Relaxed structures from a DFT study of an O vacancy near the interface of SiO2 on the polar faces of GaN

They can include metastable forms and reference structures, such as a clean host or a free molecule. Learned potentials proposed many of the starting structures, and made any amorphous part.

A periodic cell (Ga79H6N75O72Si33, charge +1, net moment 1 μB), relaxed in r2SCAN:
265
Lattice="11.4786 0 0 -0.4415 11.4701 0 0.483 -0.349 25.1699" pbc="T T T"
N 2.276 8.858 0.427
N 8.442 7.239 0.459
N 4.534 11.123 0.611
N 9.36 4.189 0.655
N 6.233 4.897 0.729
N 3.205 5.741 0.699
N 0.099 6.486 0.693
N 5.39 8.028 0.681
N 7.703 10.386 0.727
N 1.848 0.468 0.815
N 10.257 1.15 0.753
N 0.98 3.467 0.814
N 10.682 9.572 0.768
N 7.16 1.941 0.868
N 4.088 2.733 0.963
Ga 7.998 5.45 1.249
Ga 10.239 7.739 1.243
Ga 4.041 9.349 1.24
Ga 11.101 4.746 1.349
Ga 1.861 7.063 1.264
Ga 7.181 8.558 1.308
Ga 1.005 10.097 1.316
Ga 6.718 0.137 1.367
Ga 3.671 0.904 1.367
Ga 8.945 2.432 1.39
Ga 2.736 4.002 1.43
Ga 4.979 6.21 1.371
Ga 0.512 1.7 1.451
Ga 5.856 3.205 1.526
Ga 9.423 10.878 1.459
N 8.055 5.497 3.231
N 1.888 7.049 3.234
N 10.241 7.781 3.22
N 7.187 8.548 3.247
N 4.079 9.319 3.217
N 6.744 0.118 3.316
N 3.659 0.892 3.326
N 8.95 2.428 3.334
N 11.134 4.722 3.297
N 4.982 6.257 3.303
N 1.005 10.072 3.263
N 0.551 1.673 3.365
N 5.865 3.191 3.431
N 2.753 3.976 3.356
N 9.401 10.847 3.364
Ga 3.208 5.771 3.944
Ga 0.11 6.521 3.898
Ga 8.502 7.26 3.929
Ga 5.408 8.051 3.921
Ga 2.334 8.816 3.933
Ga 10.727 9.543 3.944
Ga 1.889 0.383 3.962
Ga 10.273 1.167 4.021
Ga 7.192 1.9 4.005
Ga 4.079 2.681 4.005
Ga 0.984 3.466 3.986
Ga 9.366 4.23 3.954
Ga 6.314 4.997 3.983
Ga 7.627 10.32 3.975
Ga 4.533 11.082 3.962
N 1.895 0.379 5.907
N 7.197 1.903 5.94
N 4.095 2.681 5.944
N 1.001 3.446 5.913
N 9.372 4.218 5.902
N 6.318 4.99 5.923
N 3.236 5.759 5.879
N 0.129 6.514 5.859
N 8.51 7.261 5.886
N 5.435 8.045 5.885
N 2.353 8.824 5.884
N 10.743 9.556 5.889
N 7.647 10.317 5.921
N 4.555 11.083 5.917
N 10.292 1.149 5.953
Ga 2.764 3.983 6.54
Ga 11.149 4.721 6.525
Ga 1.91 7.03 6.501
Ga 10.276 7.782 6.535
Ga 6.765 0.121 6.582
Ga 3.656 0.882 6.563
Ga 0.593 1.66 6.587
Ga 8.961 2.427 6.577
Ga 5.878 3.2 6.567
Ga 8.068 5.489 6.603
Ga 4.996 6.26 6.567
Ga 7.2 8.534 6.57
Ga 4.119 9.304 6.576
Ga 1.018 10.076 6.577
Ga 9.424 10.821 6.578
N 1.944 7.032 8.424
N 6.788 0.121 8.535
N 3.668 0.879 8.51
N 0.625 1.653 8.533
N 8.972 2.406 8.51
N 5.889 3.199 8.515
N 2.765 3.996 8.465
N 11.151 4.703 8.459
N 5.019 6.252 8.524
N 10.279 7.781 8.482
N 7.224 8.532 8.53
N 1.032 10.079 8.541
N 9.457 10.809 8.527
N 8.065 5.473 8.571
N 4.146 9.3 8.55
Ga 0.174 6.502 9.003
Ga 4.081 2.708 9.062
Ga 2.344 8.784 9.145
Ga 4.572 11.117 9.147
Ga 10.326 1.147 9.154
Ga 7.209 1.921 9.177
Ga 1.017 3.461 9.156
Ga 9.405 4.178 9.171
Ga 3.238 5.758 9.16
Ga 8.538 7.255 9.202
Ga 5.483 8.005 9.197
Ga 10.77 9.525 9.216
Ga 7.693 10.316 9.181
Ga 1.925 0.382 9.257
Ga 6.288 4.962 9.251
N 4.039 2.735 10.946
N 0.242 6.509 10.869
N 10.347 1.131 11.063
N 7.189 1.917 11.136
N 0.993 3.499 11.103
N 9.397 4.134 11.122
N 3.265 5.772 11.075
N 2.389 8.786 11.099
N 7.746 10.318 11.12
N 8.54 7.228 11.192
N 5.511 8.025 11.213
N 10.822 9.453 11.224
N 4.59 11.123 11.152
N 1.976 0.378 11.277
N 6.243 4.934 11.274
Ga 4.147 9.309 11.461
Ga 11.16 4.813 11.604
Ga 6.845 0.12 11.747
Ga 3.767 1.024 11.741
Ga 5.761 3.085 11.732
Ga 10.383 7.584 11.662
Ga 9.541 10.824 11.743
Ga 8.994 2.33 11.794
Ga 2.767 4.005 11.759
Ga 8.056 5.399 11.784
Ga 1.919 6.98 11.78
Ga 0.587 1.712 11.889
Ga 7.289 8.575 11.867
Ga 1.107 10.027 11.927
Ga 4.927 6.259 11.954
O 10.689 5.951 13.089
O 4.915 1.986 13.215
H 2.815 3.962 13.286
H 1.722 6.912 13.29
O 6.842 -0.135 13.534
O 10.002 11.078 13.515
O 8.873 1.762 13.565
O 8.209 5.253 13.58
O 7.363 8.865 13.701
O 1.391 9.721 13.7
O 4.697 6.503 13.766
Si 9.645 5.488 14.252
Si 9.713 0.704 14.418
Si 6.921 10.187 14.489
Si 4.968 2.375 14.811
O 6.075 3.582 14.894
O 10.116 4.121 14.972
Si 2.232 9.492 15.037
Si 3.853 6.683 15.131
O 3.004 8.069 15.103
O 3.372 10.665 15.099
O 3.521 2.867 15.337
O 2.796 5.437 15.317
O 9.658 6.748 15.287
O 8.299 10.922 15.385
O 10.562 1.507 15.539
O 5.433 1.136 15.744
O 0.976 3.385 15.68
O 5.868 10.06 15.708
Si 10.89 3.076 15.928
Si 2.477 3.964 15.912
Si 4.618 11.058 16.048
O 7.402 5.771 16.063
Si 6.781 4.252 16.193
Si 8.507 6.944 16.39
O 8.083 8.531 16.445
O 1.345 9.659 16.389
O 4.799 6.76 16.492
O 7.872 3.2 16.764
Si 8.728 9.981 16.783
O 10.312 9.886 16.953
O 5.613 4.415 17.311
O 10.353 3.248 17.471
O 2.599 4.072 17.503
Si 0.31 9.653 17.603
O 4.281 10.853 17.607
Si 5.265 5.926 17.818
O 9.078 6.629 17.87
Si 8.835 3.142 18.075
O 8.094 10.702 18.064
O 0.363 8.232 18.389
O 6.586 6.41 18.674
O 0.594 10.859 18.671
O 8.628 1.747 18.885
Si 2.739 4.893 18.866
O 4.038 5.86 18.858
O 8.423 4.39 19.049
Si 8.131 5.998 19.027
Si 4.947 -0.161 19.142
O 1.448 5.842 19.111
Si 8.091 0.258 19.252
O 6.499 0.208 19.385
O 4.098 1.205 19.362
Si 0.968 7.309 19.584
O 2.946 3.729 19.952
O 4.051 10.037 20.06
Si 1.185 -0.034 20.184
O 2.242 8.07 20.224
O 1.724 1.478 20.279
Si 3.192 2.182 20.297
O 8.588 6.689 20.414
O 8.696 -0.26 20.683
O 11.255 7.052 20.668
O 11.236 -0.046 20.946
Si 2.869 9.375 20.948
O 1.706 10.493 21.058
Si 9.792 7.39 21.233
O 9.623 9.013 21.212
Si 9.531 10.595 21.441
O 3.975 2.308 21.701
O 5.261 0.066 22.334
O 3.245 8.925 22.474
Si 4.803 1.525 22.816
O 9.655 6.805 22.761
O 9.559 10.847 23.167
O 5.772 8.996 23.43
O 9.731 2.285 23.516
O 4.928 4.519 23.473
O 11.04 4.623 23.494
O 2.321 5.055 23.536
O 1.093 7.663 23.492
O 1.08 1.129 23.631
O 6.029 2.255 23.592
O 8.341 4.478 23.603
O 6.968 6.63 23.622
O 8.416 8.689 23.691
O 7.621 -0.189 23.792
O 4.254 6.94 23.795
Si 2.281 8.692 23.78
O 1.619 10.192 23.844
Ga 5.429 10.713 23.81
O 3.646 1.079 23.941
Ga 0.756 5.907 23.905
Si 8.528 7.076 23.89
Ga 10.817 0.968 23.986
Si 9.765 3.816 24.004
Ga 6.59 4.024 23.963
Si 3.768 5.398 24.074
Si 5.712 7.58 24.086
Si 8.262 10.198 24.138
Si 2.285 0.272 24.231
H 11.186 9.264 24.917
H 7.578 1.568 25.014
H 1.491 3.1 24.959
H 4.658 2.405 25.12

A periodic cell (Ga79H6N75O72Si33), relaxed in r2SCAN:
265
Lattice="11.4786 0 0 -0.4415 11.4701 0 0.483 -0.349 25.1699" pbc="T T T"
N 2.284 8.856 0.418
N 8.44 7.205 0.503
N 4.576 11.121 0.593
N 9.361 4.188 0.69
N 6.229 4.888 0.736
N 3.203 5.74 0.706
N 0.098 6.488 0.704
N 5.392 8.018 0.675
N 1.866 0.464 0.833
N 0.99 3.475 0.838
N 10.69 9.568 0.814
N 7.701 10.363 0.837
N 10.295 1.195 0.894
N 7.176 1.932 0.888
N 4.089 2.73 0.959
Ga 10.232 7.741 1.245
Ga 4.053 9.354 1.205
Ga 3.697 0.889 1.337
Ga 7.994 5.438 1.261
Ga 1.86 7.07 1.251
Ga 7.179 8.555 1.315
Ga 1.01 10.092 1.305
Ga 6.737 0.121 1.378
Ga 8.957 2.437 1.426
Ga 2.741 4.004 1.428
Ga 11.102 4.746 1.351
Ga 4.978 6.21 1.362
Ga 0.544 1.709 1.488
Ga 5.859 3.193 1.516
Ga 9.436 10.896 1.484
N 8.036 5.501 3.249
N 1.875 7.053 3.236
N 10.227 7.781 3.234
N 4.069 9.324 3.207
N 6.729 0.127 3.337
N 3.655 0.897 3.319
N 11.123 4.729 3.309
N 4.964 6.262 3.303
N 7.167 8.542 3.269
N 0.999 10.076 3.268
N 0.56 1.684 3.409
N 8.929 2.443 3.379
N 5.845 3.197 3.43
N 2.743 3.984 3.36
N 9.395 10.852 3.407
Ga 3.193 5.777 3.937
Ga 0.097 6.528 3.892
Ga 8.483 7.266 3.927
Ga 5.391 8.056 3.912
Ga 2.326 8.822 3.917
Ga 10.719 9.546 3.936
Ga 4.52 11.085 3.949
Ga 1.889 0.382 3.953
Ga 10.265 1.176 4.015
Ga 7.168 1.906 4.002
Ga 4.06 2.685 3.992
Ga 0.976 3.481 3.987
Ga 9.352 4.246 3.955
Ga 6.292 5.003 3.973
Ga 7.613 10.321 3.961
N 1.872 0.385 5.908
N 7.15 1.919 5.939
N 4.054 2.697 5.944
N 0.973 3.466 5.919
N 9.346 4.249 5.907
N 6.28 5.006 5.921
N 3.207 5.766 5.884
N 0.103 6.525 5.866
N 8.48 7.279 5.892
N 5.403 8.053 5.886
N 2.327 8.832 5.88
N 10.723 9.56 5.89
N 7.611 10.326 5.917
N 4.522 11.094 5.914
N 10.262 1.167 5.962
Ga 3.629 0.896 6.545
Ga 8.915 2.456 6.531
Ga 2.727 3.998 6.546
Ga 11.123 4.735 6.522
Ga 1.883 7.041 6.491
Ga 10.246 7.793 6.525
Ga 9.39 10.822 6.537
Ga 6.732 0.131 6.561
Ga 0.571 1.675 6.555
Ga 5.835 3.221 6.551
Ga 8.029 5.512 6.586
Ga 4.96 6.276 6.564
Ga 7.164 8.55 6.562
Ga 4.09 9.314 6.56
Ga 0.992 10.083 6.561
N 1.906 7.045 8.418
N 6.741 0.139 8.52
N 3.621 0.903 8.498
N 0.582 1.669 8.512
N 8.896 2.454 8.46
N 5.821 3.232 8.501
N 2.696 4.012 8.488
N 11.115 4.715 8.467
N 4.965 6.275 8.53
N 10.236 7.797 8.48
N 7.174 8.558 8.529
N 4.106 9.317 8.534
N 0.992 10.092 8.539
N 9.408 10.812 8.488
N 8.006 5.51 8.554
Ga 10.243 1.174 9.008
Ga 0.137 6.522 8.987
Ga 7.139 1.948 9.129
Ga 4.026 2.73 9.057
Ga 9.346 4.221 9.125
Ga 2.313 8.794 9.124
Ga 4.522 11.132 9.118
Ga 1.883 0.398 9.212
Ga 0.954 3.461 9.174
Ga 6.237 4.989 9.243
Ga 3.19 5.774 9.171
Ga 8.486 7.284 9.194
Ga 5.437 8.03 9.2
Ga 10.721 9.543 9.191
Ga 7.649 10.341 9.166
N 10.207 1.187 10.887
N 3.963 2.763 10.942
N 0.203 6.524 10.852
N 7.098 1.957 11.079
N 9.329 4.207 11.065
N 3.2 5.769 11.095
N 2.351 8.799 11.07
N 7.713 10.368 11.117
N 4.51 11.155 11.103
N 0.879 3.432 11.199
N 8.484 7.271 11.176
N 5.461 8.059 11.22
N 10.762 9.488 11.227
N 1.903 0.41 11.268
N 6.184 4.967 11.268
Ga 4.101 9.345 11.475
Ga 11.084 4.843 11.588
Ga 6.773 0.161 11.708
Ga 3.722 1.05 11.727
Ga 0.41 1.577 11.689
Ga 8.895 2.416 11.662
Ga 5.694 3.124 11.727
Ga 10.327 7.596 11.654
Ga 9.512 10.908 11.671
Ga 2.695 4.003 11.787
Ga 7.993 5.452 11.774
Ga 1.869 7.005 11.777
Ga 7.245 8.62 11.892
Ga 1.068 10.035 11.879
Ga 4.874 6.289 11.967
O 10.617 6.034 13.037
O 10.925 0.318 13.18
O 4.87 2.051 13.202
H 2.713 3.945 13.312
H 1.665 6.948 13.287
O 8.896 1.978 13.425
O 6.162 11.279 13.445
O 8.169 5.31 13.567
O 1.437 9.755 13.614
O 7.377 8.923 13.693
O 4.689 6.524 13.781
Si 9.787 0.92 14.245
Si 9.608 5.553 14.23
Si 7.038 10.341 14.416
O 8.468 11.109 14.742
Si 4.949 2.428 14.808
O 6.038 3.658 14.861
O 10.144 4.201 14.906
Si 2.24 9.518 14.974
O 3.448 10.625 14.997
O 2.97 8.079 15.083
Si 3.844 6.719 15.15
O 3.499 2.908 15.334
O 2.795 5.472 15.319
O 9.679 6.776 15.287
O 10.554 1.653 15.467
O 5.401 1.18 15.721
O 0.971 3.469 15.677
O 6.053 10.227 15.72
Si 10.88 3.183 15.918
Si 2.475 4.011 15.93
O 7.37 5.904 16.023
Si 4.676 11.064 15.973
Si 6.767 4.369 16.134
O 1.197 9.688 16.2
Si 8.571 6.963 16.436
O 4.754 6.819 16.532
O 8.398 8.573 16.633
O 7.896 3.348 16.668
O 5.612 4.482 17.272
O 10.331 3.363 17.449
O 2.6 4.108 17.515
Si 0.257 9.58 17.503
Si 9.305 9.655 17.491
O 4.151 10.791 17.478
O 8.375 10.997 17.648
Si 5.252 5.966 17.842
O 9.116 6.468 17.876
Si 8.796 3.224 18.02
O 0.521 8.127 18.237
O 0.747 10.78 18.522
O 6.587 6.455 18.675
O 8.536 1.831 18.774
Si 8.092 0.284 18.91
Si 2.743 4.862 18.918
O 4.045 5.835 18.903
Si 4.922 -0.222 18.998
O 6.497 0.136 18.979
O 8.328 4.369 19.081
Si 8.115 5.981 19.058
O 9.477 9.201 19.06
O 1.445 5.783 19.221
O 4.096 1.144 19.315
Si 0.972 7.296 19.563
O 2.954 3.646 19.941
O 4.076 10.009 19.992
Si 1.179 -0.134 20.053
O 1.678 1.4 20.206
O 2.25 8.055 20.199
Si 3.164 2.084 20.268
O 8.178 11.097 20.304
Si 9.458 10.123 20.404
O 8.578 6.634 20.453
O 11.211 7.162 20.626
O 10.714 11.124 20.603
Si 2.886 9.365 20.905
O 1.727 10.486 21
Si 9.753 7.377 21.291
O 9.45 8.958 21.51
O 3.936 2.189 21.682
O 5.342 0.036 22.318
O 3.233 8.915 22.436
Si 4.824 1.47 22.802
O 9.651 6.75 22.812
O 5.714 8.955 23.392
O 4.904 4.462 23.498
O 11.049 4.585 23.529
O 2.311 5.04 23.549
O 1.108 7.645 23.488
O 6.041 2.232 23.568
O 9.764 2.224 23.606
O 8.351 4.413 23.621
O 6.959 6.556 23.642
O 1.109 1.185 23.713
O 7.777 -0.253 23.788
O 4.263 6.905 23.787
O 8.3 8.628 23.836
Si 2.279 8.697 23.751
O 1.635 10.198 23.843
O 9.899 10.646 23.82
Ga 5.589 10.695 23.767
O 3.694 1.022 23.949
Ga 0.746 5.897 23.912
Si 8.515 7.041 23.93
Si 9.778 3.764 24.035
Ga 6.591 4.002 23.957
Ga 10.843 0.889 24.087
Si 3.761 5.378 24.078
Si 5.722 7.555 24.074
Si 2.3 0.274 24.242
Si 8.431 10.165 24.236
H 7.628 1.552 25.031
H 1.483 3.073 24.984
H 11.117 9.339 24.967
H 4.65 2.407 25.114

A periodic cell (Ga79H6N75O72Si33, charge +1, net moment 1 μB), relaxed in r2SCAN:
265
Lattice="11.4786 0 0 -0.4415 11.4701 0 0.483 -0.349 25.1699" pbc="T T T"
N 8.474 7.251 0.466
N 2.303 8.869 0.483
N 4.603 11.13 0.607
N 9.386 4.213 0.685
N 6.259 4.91 0.747
N 3.226 5.752 0.724
N 0.125 6.503 0.72
N 5.419 8.032 0.695
N 10.715 9.594 0.828
N 7.729 10.371 0.811
N 1.894 0.489 0.865
N 10.32 1.218 0.894
N 7.204 1.948 0.897
N 1.011 3.494 0.85
N 4.114 2.75 0.979
Ga 8.024 5.474 1.24
Ga 10.26 7.766 1.239
Ga 4.083 9.368 1.23
Ga 3.727 0.907 1.348
Ga 1.883 7.075 1.278
Ga 7.208 8.574 1.314
Ga 1.024 10.124 1.342
Ga 6.771 0.133 1.375
Ga 8.982 2.46 1.423
Ga 2.761 4.017 1.443
Ga 11.123 4.763 1.359
Ga 5.002 6.223 1.371
Ga 0.564 1.73 1.502
Ga 5.889 3.21 1.522
Ga 9.454 10.918 1.479
N 8.059 5.521 3.239
N 10.246 7.8 3.235
N 4.088 9.338 3.223
N 6.752 0.141 3.339
N 3.675 0.91 3.333
N 11.14 4.744 3.32
N 4.983 6.276 3.311
N 1.893 7.066 3.253
N 7.189 8.559 3.268
N 1.014 10.096 3.296
N 0.576 1.7 3.423
N 8.95 2.459 3.38
N 5.869 3.212 3.437
N 2.758 3.997 3.376
N 9.411 10.871 3.407
Ga 3.211 5.793 3.939
Ga 0.111 6.545 3.892
Ga 8.503 7.28 3.922
Ga 5.411 8.07 3.91
Ga 2.342 8.836 3.923
Ga 10.73 9.564 3.939
Ga 4.542 11.1 3.95
Ga 1.906 0.404 3.964
Ga 10.281 1.193 4.019
Ga 7.191 1.921 4.001
Ga 4.083 2.7 3.989
Ga 0.99 3.495 3.997
Ga 9.365 4.26 3.952
Ga 6.317 5.019 3.966
Ga 7.634 10.337 3.962
N 1.88 0.402 5.925
N 7.17 1.932 5.945
N 4.073 2.71 5.942
N 0.983 3.477 5.937
N 9.353 4.253 5.911
N 6.296 5.018 5.917
N 3.216 5.785 5.884
N 0.113 6.541 5.868
N 8.492 7.285 5.89
N 5.412 8.067 5.885
N 2.336 8.845 5.885
N 10.729 9.576 5.897
N 7.628 10.339 5.923
N 4.535 11.105 5.917
N 10.276 1.179 5.973
Ga 3.642 0.911 6.534
Ga 8.933 2.46 6.544
Ga 5.852 3.233 6.541
Ga 2.748 4.014 6.525
Ga 11.126 4.753 6.51
Ga 4.973 6.286 6.548
Ga 1.892 7.056 6.489
Ga 10.254 7.807 6.518
Ga 7.176 8.559 6.545
Ga 9.403 10.84 6.545
Ga 6.744 0.144 6.552
Ga 0.576 1.686 6.569
Ga 8.04 5.519 6.583
Ga 4.094 9.325 6.554
Ga 1.001 10.093 6.555
N 1.905 7.062 8.422
N 6.743 0.151 8.513
N 3.627 0.917 8.49
N 8.915 2.444 8.489
N 5.832 3.241 8.496
N 2.721 4.033 8.464
N 11.106 4.736 8.457
N 4.969 6.279 8.513
N 10.237 7.811 8.472
N 7.177 8.559 8.513
N 4.094 9.324 8.535
N 0.993 10.097 8.537
N 9.416 10.829 8.508
N 0.584 1.681 8.558
N 8.012 5.503 8.56
Ga 4.036 2.742 9.041
Ga 0.134 6.54 8.977
Ga 10.245 1.169 9.068
Ga 7.142 1.959 9.122
Ga 0.977 3.516 9.106
Ga 9.35 4.215 9.135
Ga 2.302 8.806 9.141
Ga 7.644 10.343 9.133
Ga 4.523 11.139 9.095
Ga 1.907 0.384 9.187
Ga 6.233 4.998 9.232
Ga 3.195 5.795 9.152
Ga 8.491 7.285 9.168
Ga 5.431 8.034 9.161
Ga 10.726 9.548 9.195
N 0.191 6.537 10.843
N 3.963 2.771 10.927
N 10.255 1.167 11.008
N 7.098 1.965 11.08
N 0.919 3.518 11.121
N 9.328 4.173 11.091
N 3.189 5.8 11.076
N 2.321 8.827 11.112
N 7.686 10.364 11.077
N 4.496 11.159 11.074
N 8.477 7.261 11.155
N 5.436 8.057 11.166
N 10.761 9.477 11.21
N 1.912 0.405 11.297
N 6.159 4.979 11.273
Ga 0.527 1.697 11.434
Ga 4.088 9.349 11.435
Ga 6.757 0.159 11.642
Ga 11.077 4.863 11.566
Ga 10.317 7.605 11.638
Ga 3.727 1.059 11.732
Ga 8.886 2.387 11.725
Ga 5.684 3.128 11.714
Ga 7.977 5.444 11.748
Ga 9.471 10.838 11.702
Ga 2.722 4.039 11.762
Ga 1.853 7.015 11.78
Ga 7.211 8.603 11.785
Ga 4.844 6.322 11.953
Ga 1.025 10.031 11.963
O 10.591 6.03 13.025
O 4.767 1.985 13.195
H 2.719 3.953 13.287
H 1.609 6.955 13.285
O 6.526 -0.143 13.393
O 10.032 11.231 13.417
O 8.711 1.766 13.452
O 8.131 5.278 13.542
O 7.204 8.893 13.598
O 4.488 6.69 13.731
O 1.259 9.765 13.744
Si 9.579 5.505 14.19
Si 9.569 0.734 14.312
Si 6.679 10.212 14.335
Si 4.848 2.351 14.8
O 5.944 3.582 14.8
O 10.112 4.098 14.768
Si 3.687 6.758 15.141
O 8.083 10.988 15.078
O 2.724 8.071 15.243
Si 1.93 9.489 15.175
O 2.726 5.434 15.297
O 9.624 6.707 15.274
O 10.42 1.532 15.438
O 3.434 2.87 15.371
O 3.046 10.662 15.414
O 5.634 10.011 15.54
O 0.914 3.354 15.592
O 5.283 1.085 15.715
Si 10.819 3.088 15.813
Si 2.385 3.977 15.917
O 7.291 5.843 15.959
Si 6.682 4.313 16.055
Si 4.465 11.012 16.102
Si 8.429 6.974 16.315
O 8.032 8.561 16.261
O 4.71 6.833 16.439
O 0.797 9.583 16.378
O 7.822 3.277 16.538
Si 8.611 10.066 16.506
O 5.54 4.468 17.199
O 10.274 3.33 17.329
O 2.408 4.123 17.506
O 7.716 10.847 17.578
Si 5.211 5.978 17.739
O 4.397 10.759 17.679
O 8.974 6.703 17.809
Si 8.738 3.194 17.88
Si 0.465 9.513 17.961
O 0.8 8.011 18.458
O 10.365 9.765 18.462
O 8.499 1.789 18.62
O 6.521 6.454 18.606
O 1.275 10.697 18.743
O 3.996 5.882 18.777
Si 8.031 0.276 18.925
O 8.295 4.396 18.866
Si 2.794 4.811 18.901
Si 8.057 6.001 18.954
Si 4.58 11.167 19.233
O 6.542 0.171 19.468
O 4.133 1.024 19.464
O 1.559 5.658 19.481
O 3.252 3.603 19.831
Si 1.125 7.169 19.81
Si 9.868 10.159 20.013
O 8.556 11.065 19.999
O 4.197 9.855 20.127
Si 1.49 -0.096 20.225
O 1.801 1.481 20.345
Si 3.314 2.099 20.353
O 8.585 6.499 20.382
O 2.285 8.017 20.544
O 11.273 6.952 20.709
O 11.011 11.079 20.669
O 9.555 8.861 20.904
Si 3.02 9.342 21.126
Si 9.769 7.281 21.169
O 2.013 10.603 21.248
O 4.058 2.279 21.762
O 5.393 0.055 22.34
O 9.626 6.81 22.724
O 3.357 8.959 22.666
Si 4.891 1.48 22.867
O 5.814 8.964 23.415
O 4.936 4.454 23.521
O 11.049 4.658 23.519
O 1.146 7.663 23.53
O 9.824 2.262 23.588
O 8.372 4.424 23.61
O 2.346 5.046 23.557
O 1.161 1.216 23.727
O 6.095 2.227 23.655
O 7.002 6.59 23.653
O 8.394 8.694 23.717
O 7.804 -0.208 23.793
O 4.314 6.898 23.811
Ga 5.625 10.696 23.79
O 9.942 10.688 23.8
Ga 0.789 5.913 23.927
Si 8.548 7.11 23.889
Si 2.293 8.717 23.875
O 1.604 10.199 23.926
O 3.737 0.999 23.975
Si 9.805 3.797 24.027
Ga 6.626 4.016 23.978
Ga 10.889 0.924 24.083
Si 3.796 5.379 24.096
Si 5.757 7.566 24.095
Si 8.472 10.208 24.207
Si 2.326 0.282 24.271
H 7.643 1.569 25.04
H 1.509 3.086 24.996
H 11.156 9.373 24.981
H 4.68 2.435 25.134
